Relaxed point defects in AlVO4 (C2/m)

Each is one defect in a periodic cell, named by the atoms that it adds and removes. Nearby atoms may have rearranged, and its site needn't be the most stable one. Unless it was free, the lattice is the bulk crystal's, which may come from another functional.

One interstitial Cu atom (Al12CuO48V12, net moment 1 μB), relaxed in r2SCAN with the lattice free:
73
Lattice="7.749 -5.4091 -6.0955 3.836 -10.8182 -12.1328 -7.749 16.2272 6.0955" pbc="T T T"
V 9.895 -12.624 -16.638
O 9.421 -14.418 -16.411
O 9.73 -12.624 -14.273
O 7.574 -10.813 -14.246
Al 7.878 -9.017 -14.07
O 8.199 -8.815 -12.196
O 5.459 -7.215 -12.072
O 5.437 -3.613 -12.086
V 7.984 -9.01 -10.516
V 2.145 -3.61 -10.529
V 2.145 -0.002 -10.529
O 1.672 -5.421 -10.316
O 1.688 -1.806 -10.302
Al 5.609 -7.215 -10.199
O 7.512 -7.215 -10.234
Al 5.618 -3.612 -10.222
O 3.761 -7.215 -10.028
O 5.925 -5.413 -9.998
O 3.771 -3.627 -10.012
O 3.771 0.014 -10.012
O 5.618 -7.215 -8.2
O 1.964 -3.607 -8.249
O 5.647 -3.609 -8.22
O -0.178 -1.806 -8.219
O 1.964 -0.005 -8.249
O -0.175 1.791 -8.15
Al 5.955 -5.409 -7.997
O 4.06 -1.806 -7.985
Al 0.129 -0.004 -7.974
Al 0.131 3.603 -7.977
O 4.04 -5.398 -7.836
V 3.588 -3.601 -7.703
V 3.588 -0.011 -7.703
O 6.135 -5.409 -6.133
Cu 1.912 -1.806 -6.061
O 0.45 -0.206 -6.1
O 0.323 3.603 -6.119
O 3.373 -3.406 -6.023
O 3.373 -0.206 -6.023
O -2.312 5.41 -5.99
V 0.236 3.603 -4.486
V 0.235 -0.011 -4.42
O -0.217 1.786 -4.287
O -0.217 5.42 -4.287
Al 3.694 -3.608 -4.149
Al 3.694 -0.004 -4.149
Al -2.131 5.409 -4.126
O 3.998 1.791 -3.973
O 4.002 -1.806 -3.904
O 1.859 -0.005 -3.874
O -1.794 3.603 -3.923
O 1.842 3.603 -3.946
O -1.824 7.21 -3.903
O 0.052 0.014 -2.111
O 0.062 3.603 -2.095
O -2.102 5.406 -2.124
O 0.052 7.192 -2.111
Al -1.785 3.603 -1.924
Al -1.794 7.206 -1.901
O 2.151 1.809 -1.807
O 2.151 5.397 -1.807
O -3.709 7.195 -1.741
V 1.678 -0.002 -1.594
V 1.677 3.603 -1.58
V 1.678 7.208 -1.594
V -4.162 9.012 -1.541
O -1.635 3.603 -0.051
O -1.614 7.206 -0.037
O -4.249 9.012 0.091
Al -4.057 9.012 1.949
O -3.751 10.824 2.123
O -5.89 12.62 2.221
O -5.614 14.421 4.275
